Relaxed point defects in IrSb4BiSc4I30 (P1)

Each is one defect in a periodic cell, named by the atoms that it adds and removes. Nearby atoms may have rearranged, and its site needn't be the most stable one. Unless it was free, the lattice is the bulk crystal's, which may come from another functional.

Mg in place of one Sc atom (Bi2I60Ir2MgSb8Sc7, charge +1, atomic moments summing to 1.5 μB), relaxed in r2SCAN+rVV10:
80
Lattice="8.4415 -2.5445 -9.653 -2.1123 -12.9478 0.0048 -16.8873 -2.5488 -9.6551" pbc="T T T"
I -8.478 -8.077 -19.039
I -8.498 -12.052 -17.576
Sc -8.539 -14.949 -17.358
I -6.381 -4.863 -17.193
I -10.423 -8.848 -15.573
I -10.741 -14.88 -15.46
Sb -6.354 -11.843 -15.483
I -6.387 -8.83 -15.548
I -6.542 -14.827 -15.286
I -12.619 -5.773 -13.78
I 0.048 -5.763 -13.798
I -4.26 -5.73 -13.797
I -8.465 -5.852 -13.693
I -4.129 -11.858 -13.452
Sb -12.633 -8.8 -13.523
Sb 0.039 -8.787 -13.525
Sc -8.411 -8.735 -13.486
I -12.725 -11.79 -13.377
I -0.074 -11.784 -13.389
I -8.392 -11.638 -13.294
I -4.161 -15.538 -11.862
I -16.84 -15.546 -11.823
I -8.524 -15.558 -11.73
I -12.594 -15.486 -11.658
I 0.118 -15.441 -11.636
Bi -2.129 -5.656 -11.629
Bi -14.746 -5.635 -11.579
Sb -6.38 -5.548 -11.555
I -10.479 -8.703 -11.455
I -14.762 -8.738 -11.398
I -2.114 -8.732 -11.405
I 2.195 -8.705 -11.444
I -6.44 -8.6 -11.401
I -14.988 -12.469 -9.787
I -2.354 -12.45 -9.787
I -10.307 -12.549 -9.657
Sb -14.689 -15.459 -9.611
Mg -10.542 -15.456 -9.633
Sb -2.125 -15.469 -9.619
Sc 2.134 -15.42 -9.588
I 2.33 -12.531 -9.619
I 6.148 -12.454 -9.595
I -6.522 -12.424 -9.606
I -12.59 -5.515 -9.375
I -4.275 -5.503 -9.411
I 0.036 -5.514 -9.397
I -8.371 -5.4 -9.423
I 4.296 -5.35 -9.358
I -8.517 -9.697 -7.882
I -12.565 -9.475 -7.87
I -4.279 -9.493 -7.908
I 0.101 -9.467 -7.854
I 4.175 -9.71 -7.85
Ir -8.465 -12.411 -7.744
Sc -4.324 -12.379 -7.695
Ir 4.231 -12.402 -7.701
I -10.488 -2.373 -7.561
I 2.181 -2.421 -7.559
I -2.196 -2.321 -7.558
I -6.402 -2.121 -7.58
I 6.295 -2.142 -7.552
I -10.455 -6.511 -6.093
I 2.199 -6.53 -6.08
I -6.198 -6.288 -5.926
I -2.163 -6.292 -5.892
I -10.324 -12.277 -5.797
I -6.532 -12.332 -5.824
I 2.336 -12.288 -5.782
Sc -10.524 -9.364 -5.83
Sc 2.139 -9.392 -5.81
Sb -2.128 -9.304 -5.815
I -2.349 -12.306 -5.617
I -0.034 -3.184 -4.103
I -4.236 -3.309 -4.03
I 0.098 -9.334 -3.779
Sc -4.197 -6.197 -3.84
I -4.179 -9.088 -3.637
I -4.343 -13.005 -2.058
Sb -2.114 -3.067 -1.911
I -2.208 -6.075 -1.742

Mg in place of one Sc atom (Bi2I60Ir2MgSb8Sc7, atomic moments summing to 0.8 μB), relaxed in r2SCAN+rVV10:
80
Lattice="8.4415 -2.5445 -9.653 -2.1123 -12.9478 0.0048 -16.8873 -2.5488 -9.6551" pbc="T T T"
I -8.494 -12.059 -17.567
Sc -8.557 -14.962 -17.357
I -6.388 -4.871 -17.181
I -10.418 -8.845 -15.572
I -10.747 -14.882 -15.455
Sb -6.359 -11.86 -15.471
I -6.388 -8.842 -15.538
I -6.561 -14.847 -15.28
I -12.619 -5.779 -13.786
I 0.046 -5.765 -13.783
I -4.262 -5.735 -13.777
I -8.468 -5.856 -13.682
Sb -12.633 -8.811 -13.519
Sb 0.028 -8.795 -13.523
Sc -8.412 -8.743 -13.477
I -4.119 -11.879 -13.435
I -12.739 -11.808 -13.369
I -0.077 -11.791 -13.373
I -8.407 -11.644 -13.291
I -16.839 -15.554 -11.852
I -4.175 -15.543 -11.852
I -8.523 -15.565 -11.708
I -12.575 -15.481 -11.643
I 0.128 -15.44 -11.64
Bi -2.131 -5.657 -11.615
Bi -14.743 -5.638 -11.585
Sb -6.389 -5.547 -11.533
I -14.767 -8.741 -11.392
I -10.479 -8.713 -11.444
I -2.117 -8.736 -11.396
I 2.188 -8.709 -11.438
I -6.443 -8.617 -11.392
I -14.992 -12.471 -9.776
I -2.345 -12.451 -9.778
Sb -14.688 -15.465 -9.608
Sb -2.115 -15.472 -9.618
Mg -10.535 -15.438 -9.591
Sc 2.146 -15.415 -9.587
I -10.316 -12.553 -9.617
I 2.328 -12.531 -9.621
I 6.141 -12.463 -9.595
I -6.526 -12.439 -9.599
I -16.916 -5.53 -9.386
I -12.592 -5.535 -9.387
I -4.269 -5.509 -9.387
I 0.056 -5.519 -9.397
I -8.378 -5.396 -9.394
I 4.294 -5.342 -9.346
I -8.498 -9.703 -7.854
I -12.565 -9.476 -7.861
I -4.279 -9.501 -7.914
I 0.095 -9.459 -7.855
I 4.173 -9.706 -7.846
Ir -8.446 -12.417 -7.715
Sc -4.331 -12.387 -7.697
Ir 4.222 -12.4 -7.696
I 2.183 -2.409 -7.558
I 6.306 -2.146 -7.569
I -10.505 -2.389 -7.54
I -2.18 -2.327 -7.545
I -6.395 -2.129 -7.548
I -10.466 -6.526 -6.084
I 2.196 -6.536 -6.081
I -6.205 -6.294 -5.921
I -2.167 -6.297 -5.886
I -10.32 -12.288 -5.78
I -6.512 -12.33 -5.801
I 2.329 -12.288 -5.776
Sc -10.527 -9.387 -5.824
Sc 2.144 -9.397 -5.812
Sb -2.129 -9.313 -5.814
I -2.347 -12.313 -5.618
I -0.039 -3.205 -4.105
I -4.244 -3.316 -4.03
I 0.099 -9.335 -3.777
Sc -4.202 -6.199 -3.834
I -4.183 -9.091 -3.631
I -4.34 -13.005 -2.064
Sb -2.113 -3.071 -1.907
I -2.216 -6.083 -1.737

Mg in place of one Sc atom (Bi4I120Ir4MgSb16Sc15, charge -1), relaxed in r2SCAN+rVV10:
160
Lattice="-6.3292 15.4923 9.6482 14.7767 12.95 -0.0038 -14.775 10.399 -9.6599" pbc="T T T"
I -8.343 16.435 -7.875
I -4.269 16.186 -7.842
Mg -12.82 13.489 -7.712
I -2.145 23.746 -7.578
I -12.694 10.566 -7.526
I -6.252 19.367 -6.085
Sb -10.633 16.496 -5.881
I -10.638 19.606 -5.904
I -1.988 19.595 -5.926
I 2.045 19.592 -5.896
I -6.108 13.601 -5.78
I -2.304 13.56 -5.814
Sc -6.331 16.487 -5.82
Sb 2.091 16.58 -5.821
I -0.221 26.51 -5.835
I -4.02 26.555 -5.78
I -10.772 13.583 -5.642
I -2.129 9.623 -4.053
I -10.581 9.749 -4.11
I -6.282 9.717 -4.129
I -8.48 22.698 -4.121
I -4.179 22.67 -4.142
I -12.697 22.57 -4.049
I -0.019 22.573 -4.044
Sb -6.302 6.685 -3.873
Sb -16.862 19.632 -3.877
Sb -4.207 19.626 -3.885
Sc -12.635 19.667 -3.868
I -8.325 16.536 -3.789
I 4.328 16.558 -3.785
Sc 0.015 19.694 -3.842
I -6.231 29.51 -3.795
I -4.282 16.644 -3.726
I 8.377 16.641 -3.721
I -12.65 16.789 -3.656
I -2.175 29.591 -3.737
I 0.034 16.802 -3.637
I -8.393 12.888 -2.206
I 4.264 12.889 -2.209
I -6.29 25.837 -2.207
I -0.115 12.898 -2.074
I -10.661 25.836 -2.08
I 1.995 25.84 -2.086
I -4.091 13.007 -2.004
I 8.569 12.99 -2.002
Bi -6.321 22.78 -1.952
I -14.635 25.967 -2.012
I -1.982 25.953 -2.012
Bi -8.421 9.839 -1.941
Bi 4.245 9.833 -1.938
Sb -0.008 9.876 -1.918
Bi -18.943 22.801 -1.913
Sb -10.589 22.824 -1.928
Sb 2.103 22.835 -1.928
I -4.14 6.791 -1.787
I -14.694 19.736 -1.804
I -2.036 19.736 -1.794
I -10.661 19.81 -1.751
I 2.008 19.817 -1.753
I -8.548 32.762 -1.756
I -0.101 6.87 -1.741
I -6.337 19.705 -1.742
I 6.34 19.704 -1.739
I -4.22 32.651 -1.741
I -6.554 15.982 -0.131
I 6.111 15.985 -0.135
I -17.091 28.918 -0.133
I -4.443 28.93 -0.141
Sb -6.326 12.982 0.024
Sb 6.342 12.981 0.029
I -1.898 15.914 0.018
I 10.738 15.918 0.002
I -10.741 15.968 0.043
I 1.919 15.967 0.042
Sb -4.213 25.93 0.016
Sc -12.658 25.982 0.033
Sc 0.041 25.981 0.039
I -12.447 28.861 0.017
I -8.631 28.916 0.038
I 0.214 28.862 0.016
I -0.21 3.023 0.06
Sc -2.07 13.034 0.052
Sc 10.602 13.056 0.062
Sb -16.94 26 0.072
I 2.076 9.978 0.248
I -8.481 22.91 0.247
I -6.369 35.861 0.25
I -6.25 9.969 0.255
I 6.391 9.967 0.264
I -2.034 10.155 0.294
I 10.619 10.165 0.292
I -16.825 22.883 0.256
I -4.16 22.913 0.252
I 4.198 22.912 0.256
I -12.599 23.096 0.288
I 0.073 23.102 0.287
I 2.069 6.015 1.725
I -8.494 18.927 1.731
I 4.172 18.928 1.72
I -6.377 31.875 1.719
I -2.155 5.78 1.797
I -12.704 18.731 1.798
I -0.043 18.734 1.795
I -4.123 18.985 1.787
I 8.528 18.993 1.783
I -2.013 31.928 1.79
Sc -8.565 16.043 1.937
Ir -0.004 16.039 1.941
Sc 4.098 16.042 1.937
Ir 12.648 16.039 1.935
Ir -10.556 28.982 1.937
Sc -6.46 28.988 1.932
Ir 2.111 28.986 1.935
I -4.137 13.094 2.087
I 8.512 13.086 2.09
I -8.477 13.152 2.123
I 4.181 13.154 2.123
I -0.03 13.343 2.08
I -14.698 26.04 2.081
I -2.031 26.034 2.081
I -6.372 26.097 2.113
I -10.592 26.286 2.062
I 2.084 26.29 2.069
I -4.139 8.956 3.572
I -14.685 21.907 3.568
I -2.02 21.913 3.565
I 0.111 9.186 3.727
I -10.422 22.133 3.726
I 2.242 22.142 3.725
I 1.919 16.112 3.834
Sc -2.074 19.041 3.829
Sc 10.602 19.024 3.815
Sb -6.344 19.119 3.841
Sb 6.322 19.125 3.832
I -6.388 22.137 3.758
I 6.277 22.142 3.76
I 4.033 29.053 3.831
Sc 0.04 31.987 3.821
I -1.885 16.156 3.876
I 0.234 29.099 3.872
I -6.572 16.126 4.027
I 6.093 16.128 4.023
I -4.455 29.07 4.013
I -2.063 12.273 5.526
I -4.25 25.241 5.53
I 0.051 25.219 5.516
I -6.362 12.296 5.551
I 4.198 25.119 5.607
Sc -8.416 22.233 5.815
Sb 0.028 22.178 5.781
Sc 4.244 22.24 5.813
I -4.115 19.1 5.869
I -0.066 19.193 5.929
I -8.399 19.347 6.018
I 4.258 19.351 6.016
I -4.202 15.439 7.455
I 6.219 28.388 7.573
Sb 6.332 25.385 7.737
I -2.098 22.25 7.916
I 2.191 22.283 7.861
